Relaxed structures: amorphous Zr33Si31La25Ti11 oxide

A learned potential made each cell by melting and quenching, and DFT then relaxed it at 0 K.

A cell of the glass, with its volume free (La8O64Si11Ti4Zr11), relaxed in r2SCAN+rVV10:
98
Lattice="10.9182 0 0 0 10.9182 0 0 0 10.9182" pbc="T T T"
O 7.985 1.543 0.004
La 5.922 8.223 0.132
O 1.966 10.904 0.098
O 1.182 3.945 0.154
La 6.25 4.296 0.209
O 1.864 6.342 0.626
Si 2.608 7.825 0.705
Ti 10.431 9.176 0.89
Ti 2.905 3.848 1.137
O 6.399 10.572 1.238
Si 7.133 1.127 1.289
O 2.917 2.126 1.388
O 5.855 2.151 1.366
O 10.032 5.238 1.442
O 7.519 6.443 1.361
O 1.417 8.749 1.35
O 3.911 7.621 1.616
O 10.725 10.666 1.85
O 4.554 4.529 2.013
Si 8.52 5.36 2.051
O 3.804 10.533 2.102
Zr 1.725 0.006 2.217
O 7.625 4.034 2.189
O 9.537 8.298 2.209
O 8.05 1.294 2.639
O 6.111 8.215 2.646
O 1.906 4.142 2.917
Zr 5.287 9.967 3.218
Zr 8.003 7.968 3.365
O 1.228 1.46 3.544
La 0.433 5.995 3.495
La 4.529 6.451 3.477
O 8.819 5.978 3.573
Si 1.358 2.992 3.947
La 6.022 3.22 3.875
O 2.299 7.261 3.857
O 7.582 9.895 3.871
Si 7.657 0.554 4.028
O 6.002 0.819 4.114
O 1.875 9.919 4.161
O 10.79 3.581 4.354
O 4.225 8.79 4.536
Si 2.602 8.586 4.726
O 4.418 4.542 5.087
O 6.49 6.801 5.102
O 8.506 1.166 5.218
O 2.395 2.881 5.235
O 7.877 4.025 5.169
O 8.795 8.018 5.239
Zr 8.562 5.879 5.75
O 10.555 6.241 5.653
Zr 9.534 2.809 5.764
Si 3.068 4.227 5.926
O 1.951 5.403 5.868
La 1.507 0.244 6.268
O 2.116 8.322 6.283
O 10.437 10.197 6.318
O 5.87 1.892 6.6
Si 6.331 7.482 6.61
O 6.646 9.098 6.617
O 0.148 2.169 6.783
Zr 8.952 9.199 6.908
O 3.991 10.276 6.891
O 9.434 4.47 7.204
Zr 0.927 6.665 7.201
O 7.621 6.759 7.356
O 4.947 7.179 7.399
O 3.255 3.943 7.511
Zr 5.793 10.829 7.546
O 10.086 7.757 7.885
Si 6.225 2.673 7.963
O 8.058 10.798 8.023
O 7.887 2.72 8.139
Zr 3.491 8.697 8.207
O 5.829 4.179 8.344
O 2.656 6.716 8.354
O 1.708 9.688 8.505
Si 8.92 3.924 8.66
La 1.313 3.088 8.832
Zr 4.217 5.408 8.752
O 2.732 1.144 8.886
O 0.393 5.476 8.945
O 0.239 0.809 9.122
O 5.742 1.554 9.06
O 5.131 9.77 9.16
Ti 9.011 7.011 9.303
Si 1.623 0.074 9.458
Zr 9.14 0.826 9.462
O 9.916 2.961 9.461
O 8.397 5.141 9.598
O 7.788 8.148 9.61
O 5.341 6.208 10.164
O 3.743 4.015 10.315
O 3.296 8.416 10.277
O 9.563 10.064 10.469
O 10.276 7.297 10.634
La 4.308 0.814 10.846
Ti 0.339 5.574 10.832

A cell of the glass, with its volume free (La10O67Si11Ti3Zr12), relaxed in r2SCAN+rVV10:
103
Lattice="11.3379 0 0 0 11.3379 0 0 0 11.3379" pbc="T T T"
O 9.963 6.675 0.006
O 6.129 9.415 0.079
O 8.116 0.433 0.195
O 8.267 3.485 0.234
Ti 2.252 4.968 0.321
O 9.752 9.607 0.764
O 10.744 2.437 0.916
O 2.241 3.104 1.057
O 0.478 4.789 1.053
La 6.199 4.144 1.171
Si 2.397 10.391 1.242
Zr 8.793 1.881 1.315
Si 3.46 2 1.292
La 8.079 7.615 1.399
Si 5.361 9.446 1.487
O 2.622 6.216 1.558
O 2.725 0.605 1.67
O 3.731 9.497 1.68
O 1.099 9.869 2.076
Ti 0.498 3.175 2.173
O 5.762 8.016 2.186
O 4.398 2.662 2.417
O 5.989 10.672 2.401
O 7.665 5.542 2.489
Zr 10.435 9.751 2.6
O 9.815 0.566 2.685
O 7.476 2.442 2.705
La 0.532 6.335 2.79
O 10.237 7.836 2.879
O 8.276 9.484 3.118
O 10.59 4.008 3.187
Si 6.966 10.239 3.638
O 0.674 1.778 3.689
La 4.237 7.209 3.699
O 1.688 4.16 3.781
O 5.492 5.11 3.78
Si 10.63 0.965 4.022
Si 7.108 5.387 4.006
O 7.411 0.113 4.645
La 3.688 3.065 4.596
O 5.959 9.356 4.632
Zr 7.627 2.281 4.748
O 2.009 7.307 4.673
O 10.87 10.852 4.73
O 7.978 4.31 4.889
O 7.408 6.73 4.869
O 9.892 2.069 4.965
Zr 0.161 3.608 5.107
O 3.34 0.835 5.196
O 0.006 5.769 5.151
O 5.764 2.335 5.296
Si 1.215 6.617 5.895
O 4.868 7.102 5.973
La 5.227 0.125 6.169
Zr 6.69 8.167 6.18
La 1.506 0.205 6.339
O 1.675 2.851 6.31
La 9.262 6.028 6.515
O 8.704 8.346 6.489
O 7.986 1.597 6.748
La 8.966 10.702 6.808
O 2.22 5.797 6.903
O 0.281 7.585 6.86
O 3.515 9.286 7.084
O 11.005 4.32 7.161
O 6.561 9.901 7.266
O 10.754 0.825 7.511
Zr 3.81 7.335 7.685
O 7.664 4.464 7.752
O 0.977 9.918 8.033
O 5.706 1.612 8.085
Zr 1.408 3.964 8.113
O 6.597 7.484 8.176
O 2.817 0.499 8.309
Zr 7.48 2.585 8.342
Si 0.643 8.373 8.261
O 4.746 5.657 8.667
O 3.44 3.341 8.796
O 2.033 7.806 8.866
Si 10.656 1.44 8.996
O 9.051 6.199 9.002
Zr 2.994 9.843 9.108
O 8.109 10.699 9.072
O 9.296 2.351 9.238
Zr 6.893 5.773 9.192
O 10.706 8.254 9.233
O 0.495 2.545 9.271
O 4.483 8.354 9.329
Zr 4.252 1.364 9.354
Zr 6.385 9.335 9.357
O 4.891 10.801 9.454
Si 4.463 4.344 9.559
O 5.991 3.729 9.714
O 1.439 5.037 9.922
Si 9.537 7.427 9.983
O 10.578 0.23 10.096
O 8.316 8.475 10.248
Ti 9.124 10.597 10.629
La 10.284 4.312 10.65
O 2.306 10.27 10.97
O 4.054 4.701 11.081
O 6.899 6.045 11.103
O 4.358 1.859 11.292

A cell of the glass, with its volume free (La8O66Si11Ti4Zr12), relaxed in r2SCAN+rVV10:
101
Lattice="11.0808 0 0 0 11.0808 0 0 0 11.0808" pbc="T T T"
La 2.066 0.026 0.001
Si 0.321 7.684 0.226
Zr 3.434 7.782 0.279
Zr 10.856 2.76 0.44
O 0.452 9.295 0.412
O 6.268 2.769 0.528
O 8.928 1.37 0.666
O 3.534 5.601 0.668
O 6.724 5.905 0.773
O 8.672 8.413 0.885
Zr 5.133 1.152 1.011
O 1.707 3.745 1.427
O 9.431 3.898 1.379
O 3.063 9.441 1.448
O 0.434 1.152 1.498
O 3.304 1.352 1.655
O 0.011 7.01 1.653
Zr 7.731 2.811 1.813
La 9.831 10.414 1.796
Si 2.812 4.826 1.954
La 8.936 6.149 2.016
O 4.547 7.59 2.14
O 5.487 10.556 2.151
Zr 5.604 5.894 2.543
O 4.169 4.33 2.77
O 5.973 1.784 2.899
O 7.128 4.405 2.937
O 2.066 5.851 2.922
O 7.167 7.317 3.05
Ti 3.833 9.175 3.123
O 8.28 1.343 3.306
La 1.923 1.819 3.395
O 7.938 9.926 3.427
Ti 6.478 0.089 3.584
Zr 0.845 7.141 3.723
O 10.451 8.657 3.703
O 2.521 8.265 3.89
O 10.638 0.395 3.978
O 10.247 5.71 3.968
Si 7.109 8.584 4.018
O 5.622 9.23 4.233
O 3.013 10.718 4.213
Si 9.486 1.451 4.405
O 9.748 2.996 4.669
La 5.736 3.289 4.739
O 5.768 5.915 4.665
O 1.154 3.673 5.015
O 3.619 2.799 5.339
Ti 10.664 4.547 5.272
Zr 9.903 9.652 5.309
O 6.341 0.618 5.406
O 8.01 8.397 5.353
O 8.929 0.608 5.728
O 0.893 6.382 5.706
Si 2.237 10.604 5.679
O 1.746 1.077 5.846
O 3.519 6.227 5.757
O 0.806 9.769 5.841
Si 5.078 6.06 6.119
Ti 2.219 2.863 6.438
Si 7.484 1.035 6.51
O 7.36 2.662 6.551
Si 2.187 6.161 6.666
O 5.463 4.616 6.783
O 3.098 9.856 6.844
O 9.762 5.021 6.862
O 9.891 8.649 7.078
La 8.293 7.002 7.189
O 5.563 7.229 7.158
O 2.157 4.718 7.404
O 0.151 2.723 7.574
O 2.359 7.298 7.812
O 7.763 0.293 7.893
Zr 4.129 8.645 8.146
O 2.495 2.278 8.159
O 5.456 1.71 8.347
Zr 6.308 3.498 8.319
La 0.749 9.052 8.287
O 5.391 10.084 8.473
Zr 9.714 3.789 8.561
O 7.651 5.18 8.697
O 0.998 0.176 8.778
Si 0.932 1.803 8.751
O 8.048 2.752 9.191
Si 5.413 0.387 9.27
O 5.068 4.618 9.491
O 7.715 7.768 9.468
O 10.351 1.839 9.628
O 2.919 9.146 9.733
Zr 8.495 0.789 9.753
La 2.533 4.425 9.767
O 4.809 7.482 9.909
O 10.84 4.422 10.008
Zr 6.327 6.164 9.979
O 9.271 9.987 9.967
O 10.248 7.527 10.101
O 4.168 0.62 10.298
O 1.482 2.366 10.273
O 6.596 0.346 10.435
Si 8.867 8.466 10.373
O 1.647 7 10.683

A cell of the glass, with its volume free (La8O64Si11Ti4Zr11), relaxed in r2SCAN+rVV10:
98
Lattice="10.8838 0 0 0 10.8838 0 0 0 10.8838" pbc="T T T"
O 5.82 6.534 0.012
O 0.241 0.807 0.242
O 3.396 5.584 0.3
O 7.863 8.728 0.291
Zr 4.095 7.697 0.418
Zr 6.876 2.133 0.71
O 1.568 3.184 0.736
O 8.589 0.794 0.819
O 4.866 2.746 0.787
Ti 7.429 5.834 0.903
O 7.323 4.11 1.163
Si 10.088 0.678 1.509
O 9.138 6.46 1.624
O 4.686 9.248 1.734
Si 3.335 5.491 1.92
O 1.698 9.929 1.928
O 10.002 9.916 1.879
Si 1.198 3.683 2.215
O 1.777 5.266 2.303
O 0.449 7.695 2.34
O 3.807 6.979 2.39
O 6.689 6.58 2.484
O 6.215 1.398 2.552
O 10.589 4.127 2.622
La 7.707 8.728 2.555
Zr 4.347 2.406 2.746
Si 0.398 9.259 2.678
O 10.608 1.471 2.766
O 4.383 4.567 2.768
Ti 3.354 9.752 2.802
O 2.253 2.837 3.124
Zr 10.371 6.042 3.238
O 3.562 0.543 3.266
O 8.043 2.96 3.987
Zr 5.322 6.261 3.968
O 0.302 9.848 4.208
O 8.424 10.595 4.166
O 9.36 8.017 4.287
O 2.772 8.776 4.333
Zr 7.036 1.339 4.467
O 6.149 8.168 4.498
La 1.172 1.381 4.639
O 9.06 5.474 4.678
O 5.105 2.363 4.755
O 0.919 6.511 4.787
O 3.581 6.362 4.96
Si 2.32 7.328 5.004
Ti 9.579 9.783 5.285
O 0.048 3.221 5.443
O 5.972 5.045 5.373
Zr 8.983 3.518 5.616
O 6.031 10.627 5.653
O 2.955 3.605 5.862
Si 6.449 9.055 5.853
O 3.181 1.081 6.037
Si 4.072 2.475 6.095
Zr 9.138 6.923 6.113
O 8.106 1.678 6.175
O 8.058 8.948 6.243
O 10.45 0.298 6.44
O 2.211 7.729 6.598
O 10.513 8.341 6.831
La 3.593 9.893 6.845
La 1.297 4.682 6.882
Si 6.422 5.156 6.91
O 7.378 6.513 6.953
O 5.477 8.511 7.02
O 7.512 3.969 7.214
O 9.766 5.25 7.193
O 4.97 2.688 7.426
Si 0.997 8.052 7.677
Si 10.41 1.027 7.916
La 6.877 1.15 8.049
O 10.264 2.698 8.009
O 5.404 5.438 8.127
O 4.696 0.193 8.421
O 1.697 9.34 8.367
O 0.844 6.722 8.56
O 0.964 0.874 8.716
O 7.592 9.731 8.845
O 9.232 0.592 8.91
O 2.225 3.605 8.853
Zr 8.823 4.276 8.934
La 6.674 7.656 8.997
La 4.403 3.931 9.576
O 7.413 2.899 9.678
Zr 0.807 2.695 9.871
O 8.296 5.937 9.928
O 4.846 9.005 9.929
Si 4.699 10.649 9.979
O 10.485 4.32 10.076
O 10.395 9.075 10.074
Ti 8.735 9.997 10.182
Zr 1.414 10.108 10.289
O 3.229 0.105 10.59
O 6.016 0.538 10.555
La 0.056 6.782 10.757
O 2.17 8.201 10.816

A cell of the glass, with its volume free (La10O65Si10Ti4Zr11), relaxed in r2SCAN+rVV10:
100
Lattice="11.1158 0 0 0 11.1158 0 0 0 11.1158" pbc="T T T"
O 4.765 8.354 0.043
O 9.485 1.95 0.146
O 0.592 3.885 0.066
O 7.246 7.963 0.325
Si 2.284 2.041 0.421
Zr 10.349 5.424 0.377
O 9.098 10.114 0.365
O 8.294 5.257 0.505
La 0.417 10.452 0.542
O 3.575 1.074 0.574
Zr 5.499 6.403 0.584
O 9.837 7.442 0.8
O 1.415 6.19 0.927
O 5.327 4.329 1.191
O 6.063 10.579 1.498
O 1.464 1.941 1.84
La 8.131 0.473 1.865
Ti 8.292 7.528 1.914
O 3.862 6.664 2.115
O 2.079 9.944 2.092
O 10.327 4.396 2.283
Si 2.282 6.368 2.281
O 6.662 6.552 2.345
O 6.562 2.394 2.405
Si 5.229 3.416 2.555
La 4.204 0.188 2.679
O 10.396 10.821 2.705
La 7.915 4.491 2.795
O 8.052 9.149 2.758
Zr 0.834 3.504 2.965
O 3.97 2.564 3.077
O 2.072 5.01 3.155
O 9.075 6.603 3.289
O 1.582 7.55 3.251
Si 2.18 9.078 3.453
O 5.598 4.413 3.827
O 3.703 9.132 3.935
La 5.154 6.984 4.209
Si 10.706 10.452 4.227
Si 8.082 9.301 4.365
O 1.123 9.849 4.533
O 7.611 10.885 4.529
O 9.673 9.274 4.802
O 0.262 3.528 4.852
O 5.043 0.629 4.963
O 10.686 0.692 5.126
O 8.459 4.338 5.15
La 10.624 6.305 5.069
O 7.065 8.334 5.102
Si 6.499 0.363 5.609
La 4.791 2.975 5.751
O 2.474 2.145 5.888
O 1.672 5.811 5.979
O 7.063 1.81 6.056
O 6.301 5.759 6.11
O 4.019 7.167 6.153
La 9.299 2.465 6.435
Si 7.786 5.223 6.355
Zr 1.219 0.491 6.451
O 8.771 6.519 6.565
Zr 1.466 3.762 6.658
O 6.278 10.4 6.817
Si 3.008 6.182 6.871
O 3.478 4.596 7.047
O 10.59 4.628 7.051
O 11.055 7.38 7.334
O 0.045 10.306 7.349
O 2.597 10.325 7.29
O 0.372 2.017 7.502
La 6.763 7.903 7.461
O 7.842 4.37 7.75
Zr 4.5 10.777 7.826
O 4.641 1.662 7.875
Zr 1.021 8.858 8.233
Ti 10.238 5.99 8.263
O 2.554 6.876 8.312
O 4.788 8.668 8.449
O 1.417 3.92 8.721
O 9.189 1.784 8.769
O 8.695 6.707 9.151
O 7.514 9.316 9.193
Zr 11.011 2.698 9.569
O 9.75 4.41 9.654
Ti 7.779 4.941 9.687
Ti 3.663 7.95 9.695
O 10.869 9.18 9.738
O 6.243 5.834 9.825
O 0.275 6.266 9.751
O 4.857 10.943 9.755
O 2.305 9.067 9.9
Si 8.304 1.841 10.138
La 5.067 2.199 10.142
O 7.299 3.152 10.079
Zr 2.046 5.158 10.215
Zr 9.049 8.542 10.249
O 1.222 1.347 10.445
O 3.756 6.164 10.488
O 7.2 0.738 10.566
Zr 6.208 9.81 10.761
O 3.014 3.378 10.91

A cell of the glass, with its volume free (La8O66Si11Ti4Zr12), relaxed in r2SCAN+rVV10:
101
Lattice="11.1343 0 0 0 11.1343 0 0 0 11.1343" pbc="T T T"
O 0.987 1.834 0.348
O 0.311 4.488 0.253
Si 5.781 0.127 0.409
Zr 7.756 5.72 0.499
O 0.425 7.326 0.715
O 7.805 7.748 0.879
O 7.039 10.242 0.895
O 4.396 10.554 0.866
O 5.77 1.534 1.204
O 8.02 3.77 1.23
O 1.859 10.603 1.428
O 3.375 2.772 1.677
Zr 0.287 5.564 1.836
Zr 0.439 9.018 1.779
O 10.054 1.592 2.156
O 6.506 5.58 2.175
O 9.372 5.788 2.224
Si 4.696 2.103 2.297
O 2.566 8.272 2.294
O 2.146 5.757 2.515
O 9.752 9.663 2.466
Zr 3.575 10.014 2.629
La 1.197 1.406 2.706
Ti 7.957 9.719 2.837
Ti 7.174 3.956 2.889
O 7.863 0.426 3.003
O 5.632 3.085 3.17
O 0.505 3.837 3.197
O 6.162 8.977 3.225
O 4.035 0.956 3.303
Si 2.787 6.992 3.32
O 10.983 7.5 3.32
Si 9.113 1.365 3.45
O 4.34 6.702 3.543
Si 9.53 6.762 3.542
O 8.236 7.678 3.619
Zr 6.279 6.881 3.708
O 8.507 2.848 3.886
O 1.825 10.343 3.892
O 7.301 5.077 4.486
O 10.083 0.72 4.627
O 4.141 9.638 4.577
Si 0.964 3.66 4.727
O 2.151 7.499 4.746
O 9.961 5.83 4.823
O 8.037 9.893 4.808
O 1.77 2.252 4.924
O 1.9 4.858 5.357
Zr 6.093 9.794 5.386
O 5.816 0.612 5.48
Zr 4.021 1.427 5.497
O 4.204 3.437 5.468
Ti 2.458 9.623 5.519
Zr 8.804 4.132 5.6
O 10.807 3.605 5.705
O 5.859 7.429 5.724
Zr 9.877 9.998 5.681
Zr 0.355 7.11 5.798
O 0.666 9.226 6.035
O 9.566 8.033 6.104
Si 3.177 4.37 6.264
O 2.812 0.029 6.405
O 8.634 2.501 6.715
O 3.922 5.694 6.818
Si 4.654 7.157 6.802
O 3.639 8.415 6.898
La 10.891 1.872 7.281
O 6.501 9.638 7.321
O 8.523 5.198 7.373
O 9.443 10.865 7.376
O 2.633 3.391 7.515
O 0.858 6.494 7.494
O 4.714 1.68 7.567
La 8.178 7.617 7.94
La 7.197 1.291 8.165
O 5.431 7.027 8.254
Si 3.727 2.542 8.479
O 10.262 8.42 8.736
O 10.259 3.561 8.814
Si 8.837 4.39 8.788
La 4.616 9.613 8.908
O 0.31 0.466 9.071
O 7.708 3.345 9.271
O 4.45 3.758 9.295
Ti 4.764 5.641 9.439
La 1.116 7.544 9.53
Zr 9.86 10.261 9.461
O 2.897 1.666 9.561
O 2.43 9.554 9.654
O 8.044 9.185 9.802
O 8.767 0.791 9.886
O 8.85 5.659 9.872
O 5.828 0.299 9.952
O 3.162 6.018 10.076
Zr 1.66 0.107 10.508
O 6.026 5.634 10.649
O 5.627 8.495 10.581
La 2.438 3.704 10.997
La 9.733 2.482 11.099
Si 7.093 8.852 11.068
O 11.107 9.913 11.058
